Relaxed structures from a DFT study of these cases:
- the reaction O-H* + SiMe3(NMe2) → O-SiMe3* + HNMe2 (SiMe3(NMe2) = (dimethylamino)trimethylsilane) on hydroxylated monoclinic ZrO2(-111), with 4.5 bridging OH per nm²
- the reaction SiMe3(NMe2) → SiMe3* + NMe2* (SiMe3(NMe2) = (dimethylamino)trimethylsilane) on hydroxylated monoclinic ZrO2(-111), with 4.5 bridging OH per nm²
- (dimethylamino)trimethylsilane adsorbed on hydroxylated monoclinic ZrO2(-111), with 4.5 bridging OH per nm²

They can include metastable forms and reference structures, such as a clean host or a free molecule. Learned potentials proposed many of the starting structures, and made any amorphous part.

A slab (C5H27NO78SiZr36), relaxed in r2SCAN+rVV10 with the first 45 atoms held:
148
Lattice="11.9703 0 0 -4.9808 11.1149 0 0 0 30" pbc="T T F"
H 0.136 2.003 6.001
H 6.455 5.707 6.001
H 0.808 9.414 6
H 7.439 2.71 6.131
H 1.79 6.416 6.131
H -3.862 10.115 6.135
O -0.314 2.757 6.399
O 6.005 6.461 6.4
O 0.357 10.167 6.4
O 7.946 3.331 6.665
O 2.297 7.037 6.664
O -3.355 10.739 6.665
O 10.665 0.424 7.316
O 5.014 4.129 7.315
O -0.636 7.834 7.316
O 4.15 0.677 7.63
O 8.146 0.699 7.563
Zr 9.684 2.355 7.648
O -1.501 4.382 7.631
O 2.496 4.404 7.561
Zr 4.033 6.059 7.648
O -3.154 8.109 7.562
O 4.819 8.087 7.63
Zr -1.617 9.764 7.648
Zr 3.741 2.632 8.046
Zr -1.91 6.337 8.046
Zr 4.411 10.042 8.046
Zr 6.226 0.108 8.101
Zr 0.575 3.813 8.1
Zr 6.894 7.518 8.101
O 1.75 2.014 8.175
O 8.07 5.719 8.178
O 2.42 9.424 8.178
Zr 0.501 0.4 8.405
Zr 6.821 4.106 8.405
Zr 1.17 7.811 8.405
O 5.89 2.14 8.743
O 0.24 5.845 8.743
O 6.559 9.55 8.743
O -0.659 2.231 9.026
O 5.661 5.936 9.027
O 0.01 9.641 9.027
O 8.57 3.07 9.241
O 2.919 6.775 9.241
O -2.731 10.48 9.24
O 3.789 2.998 10.013
O -1.844 6.72 9.989
O 4.458 10.427 9.975
O 6.671 0.209 10.315
O 1.049 3.894 10.343
O 7.349 7.586 10.297
O 0.249 0.326 10.539
O 6.563 4.02 10.547
O 0.913 7.713 10.543
Zr 6.23 9.436 10.834
Zr 5.534 2.044 10.882
Zr -0.083 5.732 10.86
O -1.399 4.179 11.019
O 4.92 7.874 11.039
O 4.237 0.46 11.052
Zr 0.401 9.738 11.121
Zr -0.274 2.344 11.168
Zr 6.044 6.035 11.163
Zr 8.62 3.567 11.254
Zr 2.976 7.246 11.252
Zr -2.693 10.943 11.282
O 9.734 1.75 11.397
O 4.085 5.421 11.402
O -1.544 9.135 11.432
Zr 8.423 0.181 11.563
Zr -2.876 7.573 11.572
Zr 2.804 3.84 11.651
O 2.464 9.28 11.849
O 1.78 1.847 11.93
O 8.109 5.589 11.885
O 7.303 2.014 12.123
O 1.662 5.685 12.143
O -4.016 9.387 12.054
O 5.231 10.385 12.393
O 4.556 2.888 12.525
O -1.096 6.612 12.456
O 0.494 10.257 13.132
O -0.236 2.807 13.195
O 6.08 6.443 13.18
O 8.977 3.679 13.398
O 3.335 7.375 13.387
O -2.407 10.991 13.467
O 8.095 0.043 13.661
O -3.175 7.478 13.679
O 2.422 3.722 13.774
Zr 7.821 5.491 14.031
Zr 2.23 9.176 13.998
Zr 1.495 1.749 14.053
Zr 7.797 2.103 14.316
Zr 2.091 5.784 14.331
O 0.922 7.609 14.253
Zr 5.232 10.662 14.34
O 6.598 3.883 14.416
Zr -1.071 7.025 14.399
Zr -3.606 9.413 14.413
O 6.343 8.84 14.502
O 0.268 0.145 14.559
Zr 4.587 3.238 14.561
Zr -0.566 10.948 14.649
Zr 4.959 7.26 14.743
O 5.873 1.453 14.835
O 9.82 1.522 14.78
Zr -1.347 3.594 14.779
O 0.155 5.224 14.819
O 4.183 5.232 14.774
O -1.474 9.05 14.939
O 3.306 1.622 15.079
O -2.335 5.513 15.109
O 3.96 9.207 15.153
O 6.77 6.438 15.736
O 1.109 9.961 15.717
O 0.324 2.595 15.788
O 8.755 3.177 16.047
O 2.99 6.864 16.02
H 7.327 7.138 16.119
H -0.005 1.796 16.217
H 1.626 10.592 16.23
H 8.346 3.969 16.414
H 2.539 7.621 16.412
O -3.691 9.107 16.424
H 7.438 9.286 16.853
H 3.032 4.718 16.96
H 7.02 1.364 17.148
H 2.398 3.055 17.056
H 5.318 5.182 17.067
H -0.815 10.663 17.119
N 4.515 3.236 17.206
H 2.739 0.601 17.296
C 3.143 3.747 17.448
H 6.495 3.937 17.466
C 5.475 4.275 17.644
C 3.69 0.314 17.743
C 6.595 1.286 18.149
Si 4.789 1.762 18.2
H 6.705 0.256 18.501
H 2.953 3.909 18.517
H 5.362 4.519 18.709
H -1.521 10.886 18.665
H 7.201 1.919 18.8
C 4.367 2.148 19.988
H 3.292 2.234 20.154
H 4.843 3.055 20.366
H 4.722 1.317 20.604

A slab (C5H27NO78SiZr36), relaxed in r2SCAN+rVV10 with the first 45 atoms held:
148
Lattice="11.9703 0 0 -4.9808 11.1149 0 0 0 30" pbc="T T F"
H 0.136 2.003 6.001
H 6.455 5.707 6.001
H 0.808 9.414 6
H 7.439 2.71 6.131
H 1.79 6.416 6.131
H -3.862 10.115 6.135
O -0.314 2.757 6.399
O 6.005 6.461 6.4
O 0.357 10.167 6.4
O 7.946 3.331 6.665
O 2.297 7.037 6.664
O -3.355 10.739 6.665
O 10.665 0.424 7.316
O 5.014 4.129 7.315
O -0.636 7.834 7.316
O 4.15 0.677 7.63
O 8.146 0.699 7.563
Zr 9.684 2.355 7.648
O -1.501 4.382 7.631
O 2.496 4.404 7.561
Zr 4.033 6.059 7.648
O -3.154 8.109 7.562
O 4.819 8.087 7.63
Zr -1.617 9.764 7.648
Zr 3.741 2.632 8.046
Zr -1.91 6.337 8.046
Zr 4.411 10.042 8.046
Zr 6.226 0.108 8.101
Zr 0.575 3.813 8.1
Zr 6.894 7.518 8.101
O 1.75 2.014 8.175
O 8.07 5.719 8.178
O 2.42 9.424 8.178
Zr 0.501 0.4 8.405
Zr 6.821 4.106 8.405
Zr 1.17 7.811 8.405
O 5.89 2.14 8.743
O 0.24 5.845 8.743
O 6.559 9.55 8.743
O -0.659 2.231 9.026
O 5.661 5.936 9.027
O 0.01 9.641 9.027
O 8.57 3.07 9.241
O 2.919 6.775 9.241
O -2.731 10.48 9.24
O 3.786 2.997 10.015
O -1.843 6.717 9.99
O 4.458 10.425 9.974
O 6.67 0.207 10.314
O 1.05 3.895 10.345
O 7.35 7.587 10.297
O 0.249 0.326 10.539
O 6.562 4.022 10.546
O 0.913 7.709 10.544
Zr 6.231 9.435 10.833
Zr 5.53 2.045 10.884
Zr -0.081 5.731 10.863
O -1.399 4.181 11.023
O 4.921 7.872 11.043
O 4.239 0.46 11.059
Zr 0.403 9.734 11.117
Zr -0.273 2.343 11.168
Zr 6.043 6.034 11.164
Zr 8.62 3.569 11.25
Zr 2.976 7.24 11.255
Zr -2.693 10.944 11.28
O 9.733 1.751 11.396
O 4.084 5.418 11.4
O -1.545 9.136 11.428
Zr 8.423 0.181 11.559
Zr -2.875 7.574 11.573
Zr 2.801 3.84 11.659
O 2.466 9.274 11.85
O 1.781 1.846 11.933
O 8.108 5.592 11.884
O 7.303 2.017 12.116
O -4.014 9.389 12.054
O 1.663 5.681 12.156
O 5.23 10.385 12.386
O 4.552 2.893 12.533
O -1.091 6.619 12.459
O 0.493 10.233 13.127
O -0.232 2.806 13.191
O 6.07 6.428 13.185
O 8.968 3.681 13.395
O 3.334 7.371 13.392
O -2.404 10.998 13.467
O 8.087 0.04 13.652
O -3.176 7.477 13.679
O 2.424 3.713 13.789
Zr 7.817 5.492 14.03
Zr 2.23 9.173 13.998
Zr 1.496 1.746 14.061
Zr 7.79 2.103 14.303
O 0.927 7.607 14.291
Zr 5.233 10.665 14.331
O 6.593 3.886 14.437
Zr 2.098 5.786 14.356
Zr -1.071 7.019 14.404
Zr -3.606 9.413 14.412
O 0.268 0.141 14.55
O 6.342 8.841 14.494
Zr 4.576 3.236 14.571
Zr -0.565 10.941 14.635
O 5.863 1.448 14.77
O 9.814 1.522 14.756
Zr -1.354 3.588 14.77
O 0.15 5.216 14.807
O 4.169 5.225 14.803
Zr 4.961 7.264 14.754
O -1.473 9.05 14.938
O 3.305 1.609 15.128
O -2.338 5.508 15.11
O 3.961 9.221 15.149
O 6.782 6.458 15.73
O 1.1 9.991 15.727
O 0.298 2.573 15.77
O 8.753 3.151 16.049
O 3.035 6.911 16.02
H 7.338 7.159 16.113
H -0.006 1.785 16.235
H 1.634 10.644 16.191
H 8.342 3.93 16.442
H 2.6 7.686 16.395
O -3.69 9.12 16.421
H 1.663 4.095 16.66
H 6.311 4.568 16.947
H 7.456 9.317 16.873
H 2.345 0.976 17.238
H 6.622 2.156 17.188
N 4.764 3.165 17.283
H 5.212 1.097 17.381
H 4.792 5.274 17.453
C 2.05 4.344 17.649
C 5.461 4.428 17.611
H 2.485 5.343 17.632
C 5.65 2.051 17.673
C 2.543 1.345 18.243
Si 3.248 3.072 18.259
H 1.178 4.36 18.31
H 5.818 4.436 18.649
H 3.188 0.626 18.752
H 1.595 1.362 18.789
H 5.824 2.034 18.759
C 3.657 3.484 20.045
H 3.922 4.534 20.18
H 4.462 2.875 20.46
H 2.767 3.294 20.652

A slab (C5H27NO78SiZr36), relaxed in r2SCAN+rVV10 with the first 45 atoms held:
148
Lattice="11.9703 0 0 -4.9808 11.1149 0 0 0 30" pbc="T T F"
H 0.136 2.003 6.001
H 6.455 5.707 6.001
H 0.808 9.414 6
H 7.439 2.71 6.131
H 1.79 6.416 6.131
H -3.862 10.115 6.135
O -0.314 2.757 6.399
O 6.005 6.461 6.4
O 0.357 10.167 6.4
O 7.946 3.331 6.665
O 2.297 7.037 6.664
O -3.355 10.739 6.665
O 10.665 0.424 7.316
O 5.014 4.129 7.315
O -0.636 7.834 7.316
O 4.15 0.677 7.63
O 8.146 0.699 7.563
Zr 9.684 2.355 7.648
O -1.501 4.382 7.631
O 2.496 4.404 7.561
Zr 4.033 6.059 7.648
O -3.154 8.109 7.562
O 4.819 8.087 7.63
Zr -1.617 9.764 7.648
Zr 3.741 2.632 8.046
Zr -1.91 6.337 8.046
Zr 4.411 10.042 8.046
Zr 6.226 0.108 8.101
Zr 0.575 3.813 8.1
Zr 6.894 7.518 8.101
O 1.75 2.014 8.175
O 8.07 5.719 8.178
O 2.42 9.424 8.178
Zr 0.501 0.4 8.405
Zr 6.821 4.106 8.405
Zr 1.17 7.811 8.405
O 5.89 2.14 8.743
O 0.24 5.845 8.743
O 6.559 9.55 8.743
O -0.659 2.231 9.026
O 5.661 5.936 9.027
O 0.01 9.641 9.027
O 8.57 3.07 9.241
O 2.919 6.775 9.241
O -2.731 10.48 9.24
O 3.798 3.013 9.989
O -1.853 6.721 9.987
O 4.467 10.425 9.987
O 6.685 0.196 10.318
O 1.035 3.901 10.316
O 7.354 7.604 10.316
O 0.241 0.315 10.545
O 6.563 4.021 10.546
O 0.91 7.725 10.545
Zr 5.562 2.031 10.844
Zr -0.088 5.736 10.844
Zr 6.231 9.44 10.843
O 4.246 0.465 11.009
O -1.405 4.169 11.008
O 4.915 7.872 11.01
Zr -0.281 2.34 11.168
Zr 6.036 6.045 11.171
Zr 0.385 9.75 11.168
Zr 8.62 3.558 11.264
Zr 2.968 7.26 11.263
Zr -2.683 10.973 11.266
O 9.744 1.725 11.425
O 4.092 5.43 11.421
O -1.559 9.139 11.424
Zr 8.423 0.16 11.584
Zr 2.773 3.863 11.585
Zr -2.876 7.571 11.582
O 1.772 1.879 11.886
O 8.096 5.581 11.886
O 2.445 9.283 11.883
O 7.303 1.997 12.113
O 1.65 5.7 12.113
O -3.998 9.403 12.106
O 4.544 2.881 12.442
O -1.113 6.589 12.437
O 5.2 10.281 12.435
O -0.223 2.856 13.192
O 6.093 6.539 13.2
O 0.445 10.252 13.195
O 8.997 3.662 13.399
O 3.347 7.36 13.397
O -2.297 11.076 13.398
O 8.093 0.05 13.687
O 2.456 3.76 13.686
O -3.203 7.464 13.688
Zr 1.52 1.795 14.044
Zr 7.851 5.487 14.025
Zr 2.2 9.192 14.02
O 0.266 0.166 14.204
Zr 7.774 2.089 14.328
O 6.594 3.887 14.269
Zr 2.113 5.79 14.332
O 0.94 7.597 14.253
Zr -3.539 9.498 14.321
Zr 4.604 3.263 14.379
Zr -1.051 6.974 14.373
Zr 5.272 10.672 14.371
O 9.831 1.509 14.8
Zr -1.327 3.546 14.785
O 4.188 5.219 14.823
Zr 4.97 7.245 14.79
O -1.462 8.935 14.81
Zr -0.679 10.952 14.78
O 5.848 1.496 14.876
O 0.185 5.223 14.857
O 6.517 8.905 14.88
O 3.329 1.767 15.128
O -2.324 5.476 15.119
O 3.998 9.174 15.112
O 0.383 2.553 15.701
O 6.719 6.276 15.77
O 1.068 9.978 15.766
O 8.667 3.141 16.043
O 3 6.866 16.035
O -2.681 10.557 16.034
H 7.23 6.929 16.261
H 1.578 10.634 16.253
H 1.836 0.195 16.417
H 8.22 3.904 16.427
H 2.555 7.635 16.407
H 0.76 2.772 16.607
H 2.8 4.239 17.172
H -1.145 4.849 17.471
H 10.522 1.627 17.564
H 1.352 5.147 17.596
H 2.969 1.902 17.698
C 2.036 4.375 17.946
N 1.322 3.12 18.17
C 2.253 2.046 18.514
C 10.81 1.621 18.618
C -1.122 4.693 18.554
H 1.716 1.107 18.663
H 11.369 0.703 18.819
H 2.55 4.742 18.846
H 9.81 4.626 18.887
H -0.689 5.592 18.998
Si -0.198 3.155 19.066
H 9.891 1.576 19.209
H 2.817 2.264 19.431
C 0.125 3.194 20.908
H 0.649 2.296 21.244
H 0.731 4.059 21.19
H -0.812 3.253 21.468

A slab (C5H27NO78SiZr36), relaxed in r2SCAN+rVV10 with the first 45 atoms held:
148
Lattice="11.9703 0 0 -4.9808 11.1149 0 0 0 30" pbc="T T F"
H 0.136 2.003 6.001
H 6.455 5.707 6.001
H 0.808 9.414 6
H 7.439 2.71 6.131
H 1.79 6.416 6.131
H -3.862 10.115 6.135
O -0.314 2.757 6.399
O 6.005 6.461 6.4
O 0.357 10.167 6.4
O 7.946 3.331 6.665
O 2.297 7.037 6.664
O -3.355 10.739 6.665
O 10.665 0.424 7.316
O 5.014 4.129 7.315
O -0.636 7.834 7.316
O 4.15 0.677 7.63
O 8.146 0.699 7.563
Zr 9.684 2.355 7.648
O -1.501 4.382 7.631
O 2.496 4.404 7.561
Zr 4.033 6.059 7.648
O -3.154 8.109 7.562
O 4.819 8.087 7.63
Zr -1.617 9.764 7.648
Zr 3.741 2.632 8.046
Zr -1.91 6.337 8.046
Zr 4.411 10.042 8.046
Zr 6.226 0.108 8.101
Zr 0.575 3.813 8.1
Zr 6.894 7.518 8.101
O 1.75 2.014 8.175
O 8.07 5.719 8.178
O 2.42 9.424 8.178
Zr 0.501 0.4 8.405
Zr 6.821 4.106 8.405
Zr 1.17 7.811 8.405
O 5.89 2.14 8.743
O 0.24 5.845 8.743
O 6.559 9.55 8.743
O -0.659 2.231 9.026
O 5.661 5.936 9.027
O 0.01 9.641 9.027
O 8.57 3.07 9.241
O 2.919 6.775 9.241
O -2.731 10.48 9.24
O 3.798 3.014 9.988
O -1.853 6.721 9.986
O 4.467 10.425 9.988
O 6.686 0.197 10.318
O 1.035 3.899 10.316
O 7.353 7.605 10.316
O 0.242 0.316 10.546
O 6.561 4.02 10.546
O 0.91 7.725 10.546
Zr 5.562 2.031 10.844
Zr -0.088 5.736 10.843
Zr 6.231 9.441 10.844
O 4.247 0.464 11.009
O -1.405 4.168 11.007
O 4.914 7.874 11.009
Zr -0.283 2.339 11.17
Zr 6.034 6.045 11.168
Zr 0.387 9.752 11.172
Zr 8.621 3.558 11.261
Zr 2.967 7.266 11.266
Zr -2.68 10.967 11.265
O 9.742 1.726 11.422
O 4.091 5.432 11.423
O -1.556 9.136 11.426
Zr 8.424 0.157 11.584
Zr 2.774 3.864 11.584
Zr -2.877 7.57 11.582
O 1.78 1.875 11.885
O 8.094 5.582 11.883
O 2.441 9.289 11.887
O 7.302 1.995 12.115
O 1.651 5.696 12.108
O -3.998 9.406 12.106
O 4.542 2.885 12.44
O -1.117 6.58 12.437
O 5.206 10.286 12.44
O -0.22 2.842 13.193
O 6.095 6.549 13.196
O 0.44 10.26 13.202
O 8.997 3.664 13.393
O 3.348 7.366 13.397
O -2.299 11.073 13.401
O 8.103 0.052 13.688
O 2.449 3.753 13.691
O -3.203 7.465 13.686
Zr 1.536 1.776 14.025
Zr 7.85 5.491 14.021
Zr 2.191 9.201 14.041
O 0.263 0.184 14.237
O 0.934 7.582 14.222
Zr 7.769 2.085 14.321
O 6.593 3.891 14.262
Zr 2.11 5.789 14.321
Zr -3.537 9.501 14.325
Zr 4.603 3.264 14.378
Zr -1.051 6.974 14.373
Zr 5.268 10.673 14.377
O 9.84 1.52 14.799
Zr -1.344 3.546 14.779
O 4.189 5.226 14.809
Zr 4.968 7.245 14.781
O -1.464 8.926 14.814
Zr -0.659 10.946 14.804
O 5.846 1.512 14.865
O 0.194 5.2 14.875
O 6.511 8.909 14.871
O 3.331 1.764 15.125
O -2.324 5.476 15.112
O 3.995 9.169 15.123
O 1.076 9.974 15.736
O 0.395 2.563 15.767
O 6.717 6.277 15.765
O 8.673 3.163 16.027
O 2.957 6.839 16.033
O -2.698 10.543 16.029
H 0.908 3.208 16.266
H 7.226 6.927 16.261
H 1.822 0.175 16.429
H 8.229 3.928 16.411
H 2.468 7.582 16.405
H 1.573 10.45 16.45
H 6.411 2.738 17.338
H 4.34 10.772 17.309
H 4.199 0.902 17.427
H 8.74 1.323 17.48
C 8.733 0.335 17.939
H 3.042 8.942 17.854
H -0.585 10.375 18.067
N 2.389 10.926 18.05
C 4.484 0.321 18.311
C 6.464 2.613 18.422
C 2.429 9.544 18.532
H 1.425 9.115 18.559
H 7.425 3.004 18.761
H 9.243 0.388 18.913
Si 6.189 0.83 18.879
H 5.675 3.224 18.87
H 3.73 0.54 19.071
H 2.87 9.462 19.536
C 6.348 0.611 20.733
H 1.102 10.715 21.05
H 7.367 0.81 21.076
H 5.685 1.302 21.258

A slab (C5H27NO78SiZr36), relaxed in r2SCAN+rVV10 with the first 45 atoms held:
148
Lattice="11.9703 0 0 -4.9808 11.1149 0 0 0 30" pbc="T T F"
H 0.136 2.003 6.001
H 6.455 5.707 6.001
H 0.808 9.414 6
H 7.439 2.71 6.131
H 1.79 6.416 6.131
H -3.862 10.115 6.135
O -0.314 2.757 6.399
O 6.005 6.461 6.4
O 0.357 10.167 6.4
O 7.946 3.331 6.665
O 2.297 7.037 6.664
O -3.355 10.739 6.665
O 10.665 0.424 7.316
O 5.014 4.129 7.315
O -0.636 7.834 7.316
O 4.15 0.677 7.63
O 8.146 0.699 7.563
Zr 9.684 2.355 7.648
O -1.501 4.382 7.631
O 2.496 4.404 7.561
Zr 4.033 6.059 7.648
O -3.154 8.109 7.562
O 4.819 8.087 7.63
Zr -1.617 9.764 7.648
Zr 3.741 2.632 8.046
Zr -1.91 6.337 8.046
Zr 4.411 10.042 8.046
Zr 6.226 0.108 8.101
Zr 0.575 3.813 8.1
Zr 6.894 7.518 8.101
O 1.75 2.014 8.175
O 8.07 5.719 8.178
O 2.42 9.424 8.178
Zr 0.501 0.4 8.405
Zr 6.821 4.106 8.405
Zr 1.17 7.811 8.405
O 5.89 2.14 8.743
O 0.24 5.845 8.743
O 6.559 9.55 8.743
O -0.659 2.231 9.026
O 5.661 5.936 9.027
O 0.01 9.641 9.027
O 8.57 3.07 9.241
O 2.919 6.775 9.241
O -2.731 10.48 9.24
O 3.802 3.011 9.986
O -1.854 6.725 9.983
O 4.467 10.422 10.003
O 6.696 0.196 10.328
O 1.034 3.897 10.309
O 7.349 7.614 10.323
O 0.241 0.315 10.546
O 6.562 4.015 10.546
O 0.913 7.729 10.545
Zr 5.571 2.024 10.845
Zr -0.091 5.735 10.839
Zr 6.215 9.454 10.873
O 4.247 0.465 11.002
O -1.407 4.169 11.001
O 4.913 7.875 11.02
Zr -0.283 2.339 11.161
Zr 6.038 6.045 11.16
Zr 0.392 9.755 11.169
Zr 8.62 3.555 11.258
Zr 2.967 7.26 11.26
Zr -2.679 10.967 11.255
O 9.743 1.729 11.418
O 4.094 5.428 11.416
O -1.558 9.138 11.418
Zr 8.448 0.151 11.625
Zr 2.776 3.862 11.574
Zr -2.88 7.574 11.577
O 1.777 1.875 11.876
O 8.093 5.582 11.874
O 2.453 9.285 11.893
O 7.311 1.986 12.126
O 1.646 5.694 12.093
O -3.997 9.415 12.12
O 4.541 2.875 12.438
O -1.123 6.579 12.431
O 5.224 10.304 12.504
O -0.221 2.841 13.179
O 6.097 6.541 13.188
O 0.443 10.258 13.187
O 8.998 3.676 13.388
O 3.334 7.341 13.387
O -2.314 11.078 13.388
O 8.093 0.042 13.741
O 2.448 3.758 13.678
O -3.208 7.46 13.68
Zr 1.525 1.785 14.012
Zr 7.851 5.488 14.016
Zr 2.192 9.179 14.019
O 6.589 3.883 14.232
O 0.919 7.593 14.22
O 0.275 0.186 14.339
Zr 7.766 2.09 14.323
Zr 2.098 5.784 14.307
Zr -3.531 9.504 14.318
Zr 4.603 3.268 14.373
Zr -1.064 6.975 14.365
Zr 5.272 10.659 14.509
O 9.848 1.546 14.781
Zr -1.347 3.561 14.758
O 0.174 5.207 14.845
O 4.186 5.223 14.808
Zr 4.975 7.227 14.758
O -1.472 8.93 14.788
O 6.521 8.875 14.84
Zr -0.68 10.961 14.78
O 5.848 1.501 14.89
O 3.326 1.774 15.102
O -2.335 5.478 15.118
O 3.983 9.109 15.1
O 0.432 2.634 15.737
O 6.702 6.235 15.76
O 1.049 9.974 15.761
O 8.642 3.152 16.033
O 2.879 6.797 16.026
O -2.592 10.582 16.023
H 0.936 3.326 16.18
H 1.554 10.662 16.209
H 7.213 6.82 16.329
H 1.957 0.252 16.38
H 8.183 3.906 16.423
H 2.378 7.528 16.407
H 8.43 0.724 16.982
H 7.547 8.629 17.03
H 10.526 1.712 17.122
H 3.223 10.093 17.311
N 5.21 10.779 17.437
H 4.404 7.597 17.523
H -0.016 0.819 17.636
C 3.763 10.992 17.604
C 10.879 0.924 17.781
C 7.505 8.932 18.077
H -3.706 9.702 18.211
C 4.617 8.028 18.5
Si 5.784 9.478 18.524
H 8.473 0.138 18.639
H 7.781 8.08 18.706
H 10.684 1.229 18.818
H 3.65 8.285 18.941
H 5.048 7.232 19.114
C 5.817 10.108 20.292
H 6.609 10.839 20.464
H 4.87 10.56 20.596
H 6 9.264 20.962

A slab (C5H27NO78SiZr36), relaxed in r2SCAN+rVV10 with the first 45 atoms held:
148
Lattice="11.9703 0 0 -4.9808 11.1149 0 0 0 30" pbc="T T F"
H 0.136 2.003 6.001
H 6.455 5.707 6.001
H 0.808 9.414 6
H 7.439 2.71 6.131
H 1.79 6.416 6.131
H -3.862 10.115 6.135
O -0.314 2.757 6.399
O 6.005 6.461 6.4
O 0.357 10.167 6.4
O 7.946 3.331 6.665
O 2.297 7.037 6.664
O -3.355 10.739 6.665
O 10.665 0.424 7.316
O 5.014 4.129 7.315
O -0.636 7.834 7.316
O 4.15 0.677 7.63
O 8.146 0.699 7.563
Zr 9.684 2.355 7.648
O -1.501 4.382 7.631
O 2.496 4.404 7.561
Zr 4.033 6.059 7.648
O -3.154 8.109 7.562
O 4.819 8.087 7.63
Zr -1.617 9.764 7.648
Zr 3.741 2.632 8.046
Zr -1.91 6.337 8.046
Zr 4.411 10.042 8.046
Zr 6.226 0.108 8.101
Zr 0.575 3.813 8.1
Zr 6.894 7.518 8.101
O 1.75 2.014 8.175
O 8.07 5.719 8.178
O 2.42 9.424 8.178
Zr 0.501 0.4 8.405
Zr 6.821 4.106 8.405
Zr 1.17 7.811 8.405
O 5.89 2.14 8.743
O 0.24 5.845 8.743
O 6.559 9.55 8.743
O -0.659 2.231 9.026
O 5.661 5.936 9.027
O 0.01 9.641 9.027
O 8.57 3.07 9.241
O 2.919 6.775 9.241
O -2.731 10.48 9.24
O 3.788 2.998 10.012
O -1.844 6.716 9.99
O 4.456 10.425 9.977
O 6.672 0.208 10.314
O 1.049 3.895 10.345
O 7.349 7.585 10.297
O 0.248 0.325 10.539
O 6.563 4.019 10.548
O 0.915 7.712 10.542
Zr 6.229 9.437 10.836
Zr 5.534 2.043 10.884
Zr -0.081 5.73 10.859
O -1.398 4.18 11.03
O 4.921 7.874 11.047
O 4.236 0.46 11.052
Zr 0.403 9.738 11.116
Zr -0.273 2.342 11.17
Zr 6.045 6.032 11.161
Zr 8.62 3.562 11.257
Zr 2.976 7.245 11.253
Zr -2.694 10.941 11.28
O 9.734 1.749 11.393
O 4.082 5.422 11.401
O -1.545 9.135 11.427
Zr 8.422 0.182 11.567
Zr -2.877 7.574 11.572
Zr 2.804 3.839 11.655
O 1.779 1.843 11.932
O 8.113 5.586 11.885
O 2.466 9.279 11.852
O 7.303 2.01 12.126
O -4.015 9.386 12.053
O 1.66 5.687 12.153
O 5.232 10.389 12.396
O 4.552 2.892 12.521
O -1.082 6.625 12.455
O 0.5 10.253 13.118
O -0.24 2.793 13.197
O 6.081 6.433 13.177
O 8.967 3.669 13.404
O 3.313 7.379 13.393
O -2.407 10.983 13.47
O 8.093 0.039 13.668
O -3.173 7.475 13.677
O 2.414 3.716 13.776
Zr 7.817 5.484 14.031
Zr 2.232 9.188 14.001
Zr 1.49 1.746 14.059
Zr 7.793 2.096 14.34
Zr 2.097 5.782 14.338
Zr 5.233 10.659 14.346
O 6.599 3.877 14.443
Zr -1.076 7.011 14.397
O 0.931 7.607 14.351
Zr -3.606 9.406 14.424
O 6.347 8.836 14.492
O 0.271 0.137 14.575
Zr 4.581 3.235 14.562
Zr -0.57 10.965 14.623
O 4.18 5.229 14.742
Zr 4.964 7.258 14.739
O 5.852 1.441 14.772
O 9.82 1.517 14.783
Zr -1.348 3.587 14.781
O 0.152 5.212 14.81
O -1.47 9.038 14.961
O 3.295 1.625 15.093
O -2.337 5.511 15.108
O 3.966 9.194 15.145
O 6.774 6.444 15.729
O 1.05 9.967 15.713
O 0.323 2.594 15.791
O 3.06 6.847 16.041
O 8.772 3.181 16.054
H 7.33 7.146 16.112
H 0.661 9.186 16.125
H -0.002 1.798 16.23
H 8.368 3.978 16.415
H 2.668 7.627 16.448
O -3.699 9.075 16.43
H 7.44 9.267 16.872
H 6.77 0.646 17.034
H 2.429 3.022 16.999
H 3.014 4.705 16.98
H 5.248 5.243 17.038
N 4.54 3.263 17.176
H -0.976 10.757 17.155
C 3.148 3.718 17.426
H 2.688 0.77 17.496
H 6.483 4.064 17.457
C 5.445 4.349 17.62
C 3.658 0.418 17.845
C 6.644 1.215 17.954
H 7.377 2.023 17.975
Si 4.89 1.796 18.172
H 2.944 3.829 18.499
H 5.303 4.589 18.681
H 6.877 0.542 18.786
H -1.489 10.994 18.783
C 4.674 2.247 19.983
H 3.665 2.575 20.237
H 5.375 3.012 20.322
H 4.875 1.348 20.571
